Relaxed point defects in PdP4F12 (I-43m)

Each is one defect in a periodic cell, named by the atoms that it adds and removes. Nearby atoms may have rearranged, and its site needn't be the most stable one. Unless it was free, the lattice is the bulk crystal's, which may come from another functional.

O in place of one F atom (F47OP16Pd4, charge -1), loosely relaxed in r2SCAN+rVV10:
68
Lattice="-8.0597 -8.0597 0 -8.0597 0 -8.0597 0 -8.0597 -8.0597" pbc="T T T"
Pd -8.056 -8.055 -16.033
P -9.336 -9.335 -14.745
P -14.733 -14.731 -14.626
P -10.83 -13.453 -13.433
P -13.451 -10.831 -13.431
F -9.281 -9.279 -13.176
O -6.629 -6.636 -13.149
Pd -12.149 -12.153 -12.154
F -9.313 -10.98 -10.942
F -10.979 -9.314 -10.942
F -6.899 -9.301 -10.944
F -9.301 -6.898 -10.942
P -10.872 -10.873 -10.82
F -5.292 -6.974 -10.771
P -5.42 -5.422 -10.832
F -6.972 -5.284 -10.77
P -6.782 -9.393 -9.392
P -9.392 -6.783 -9.39
P -9.3 -14.795 -9.265
F -10.958 -10.958 -9.258
F -6.931 -10.941 -9.251
P -14.791 -9.297 -9.263
F -5.225 -9.315 -9.283
F -10.94 -6.932 -9.25
F -9.315 -5.226 -9.28
F -5.168 -5.172 -9.293
F -9.242 -13.224 -9.219
F -13.221 -9.234 -9.216
F -2.808 -6.862 -9.182
F -6.857 -2.804 -9.182
Pd -8.057 -8.062 -8.084
F -6.821 -13.2 -7.054
F -13.205 -6.819 -7.063
F -9.256 -10.918 -6.912
F -5.271 -10.87 -6.93
F -10.92 -9.253 -6.915
F -5.199 -6.869 -6.902
F -10.871 -5.268 -6.931
F -6.868 -5.199 -6.902
F -2.836 -5.185 -6.9
F -5.186 -2.834 -6.9
P -9.367 -9.366 -6.793
F -2.844 -9.237 -6.821
P -6.754 -6.754 -6.792
F -9.239 -2.843 -6.821
F -6.95 -10.895 -5.267
F -10.898 -6.951 -5.27
P -2.701 -5.298 -5.347
P -5.298 -2.701 -5.346
F -9.267 -9.263 -5.235
F -5.252 -9.276 -5.209
F -6.866 -6.867 -5.236
F -2.796 -6.854 -5.237
F -9.274 -5.256 -5.212
F -1.158 -5.151 -5.236
F -6.855 -2.796 -5.239
F -5.152 -1.158 -5.234
Pd -4.009 -4.011 -4.044
F -6.869 -9.185 -2.769
F -9.19 -6.872 -2.772
F -5.204 -6.867 -2.835
F -6.868 -5.203 -2.834
F -1.165 -2.833 -2.845
F -2.834 -1.164 -2.844
P -5.311 -5.31 -2.74
P -2.719 -2.718 -2.731
F -5.161 -5.16 -1.201
F -2.832 -2.832 -1.176

O in place of one F atom (F47OP16Pd4, charge +1), loosely relaxed in r2SCAN+rVV10:
68
Lattice="-8.0597 -8.0597 0 -8.0597 0 -8.0597 0 -8.0597 -8.0597" pbc="T T T"
Pd -8.086 -8.089 -15.85
P -14.675 -14.679 -15.045
P -9.614 -9.615 -14.991
O -7.014 -7.024 -13.692
F -9.446 -9.447 -13.47
P -10.813 -13.49 -13.324
P -13.49 -10.807 -13.319
Pd -12.125 -12.122 -12.105
F -9.259 -10.933 -10.95
F -10.929 -9.261 -10.949
F -6.872 -9.251 -10.946
F -9.251 -6.869 -10.949
F -5.255 -6.931 -10.943
F -6.931 -5.255 -10.943
P -13.44 -13.44 -10.822
P -10.811 -10.814 -10.82
P -6.744 -9.349 -9.392
P -9.351 -6.743 -9.395
F -10.91 -10.914 -9.263
F -6.893 -10.901 -9.261
F -5.182 -9.277 -9.296
F -10.904 -6.888 -9.266
F -5.277 -5.276 -9.264
F -9.274 -5.182 -9.296
P -9.385 -14.708 -9.011
F -9.225 -13.18 -9.001
P -14.705 -9.389 -9.012
F -13.177 -9.229 -9.005
F -2.855 -6.83 -9.029
F -6.828 -2.858 -9.029
Pd -8.031 -8.025 -8.079
F -6.806 -13.187 -7.303
F -13.185 -6.812 -7.311
F -3.071 -9.43 -7.078
F -9.433 -3.072 -7.08
F -9.223 -10.893 -6.918
F -10.894 -9.224 -6.92
F -2.809 -5.179 -6.926
F -5.18 -2.807 -6.926
F -5.411 -10.854 -6.824
P -9.338 -9.337 -6.795
F -5.18 -6.846 -6.841
F -10.86 -5.405 -6.828
F -6.853 -5.176 -6.839
P -6.739 -6.736 -6.747
P -2.67 -5.285 -5.366
P -5.281 -2.671 -5.365
F -2.748 -6.85 -5.281
F -1.117 -5.153 -5.289
F -6.845 -2.748 -5.276
F -5.145 -1.119 -5.282
F -9.244 -9.24 -5.235
F -6.866 -6.864 -5.193
F -6.972 -10.952 -5.056
F -5.333 -9.256 -5.091
F -10.964 -6.972 -5.066
F -9.261 -5.339 -5.096
Pd -3.97 -3.973 -4.09
F -1.103 -2.771 -2.872
F -2.772 -1.107 -2.874
F -5.171 -6.819 -2.799
P -5.259 -5.256 -2.767
F -6.821 -5.153 -2.807
P -2.665 -2.668 -2.808
F -6.939 -9.074 -2.435
F -9.071 -6.94 -2.435
F -5.081 -5.072 -1.225
F -2.791 -2.794 -1.246

O in place of one F atom (F47OP16Pd4, atomic moments summing to 0.7 μB), loosely relaxed in r2SCAN+rVV10:
68
Lattice="-8.0597 -8.0597 0 -8.0597 0 -8.0597 0 -8.0597 -8.0597" pbc="T T T"
P -14.924 -14.929 -14.815
P -9.398 -9.401 -14.645
P -10.867 -13.468 -13.423
P -13.463 -10.862 -13.42
O -7.029 -7.035 -13.371
F -9.198 -9.197 -13.123
Pd -12.139 -12.142 -12.118
F -9.294 -10.967 -10.905
F -10.961 -9.296 -10.903
F -6.873 -9.277 -10.922
F -5.273 -6.952 -10.909
F -9.28 -6.876 -10.925
F -6.951 -5.278 -10.908
P -13.459 -13.459 -10.825
P -10.851 -10.853 -10.8
P -6.757 -9.365 -9.369
P -9.369 -6.759 -9.373
P -9.348 -14.706 -9.339
P -14.7 -9.353 -9.342
F -5.198 -9.29 -9.263
F -2.846 -6.678 -9.281
F -5.267 -5.268 -9.269
F -9.295 -5.199 -9.268
F -6.671 -2.852 -9.287
F -10.972 -10.975 -9.245
F -6.905 -10.914 -9.226
F -10.919 -6.907 -9.232
F -9.129 -13.182 -9.143
F -13.177 -9.134 -9.146
Pd -8.035 -8.032 -8.071
F -7.033 -13.427 -7.192
F -13.422 -7.034 -7.192
F -5.298 -10.986 -6.915
F -9.231 -10.896 -6.916
F -10.897 -9.233 -6.92
F -5.181 -6.842 -6.861
F -10.992 -5.299 -6.917
F -6.853 -5.174 -6.86
F -2.812 -5.151 -6.877
F -5.152 -2.809 -6.877
P -9.344 -9.343 -6.789
P -6.738 -6.731 -6.757
F -2.894 -9.288 -6.652
F -9.294 -2.898 -6.645
F -5.313 -9.303 -5.27
F -9.307 -5.325 -5.273
P -2.666 -5.255 -5.321
P -5.253 -2.665 -5.321
F -6.957 -10.985 -5.233
F -9.258 -9.253 -5.228
F -10.998 -6.961 -5.236
F -6.855 -6.851 -5.201
F -2.77 -6.813 -5.217
F -1.118 -5.125 -5.236
F -6.811 -2.765 -5.215
F -5.119 -1.117 -5.232
Pd -3.954 -3.956 -4.009
F -6.714 -9.192 -2.832
F -5.162 -6.81 -2.803
F -9.191 -6.718 -2.83
F -6.815 -5.144 -2.807
F -1.097 -2.761 -2.796
F -2.763 -1.098 -2.797
P -5.257 -5.251 -2.703
P -2.659 -2.659 -2.697
F -5.131 -5.124 -1.156
F -2.764 -2.764 -1.135
Pd -0.139 -0.145 -0.098
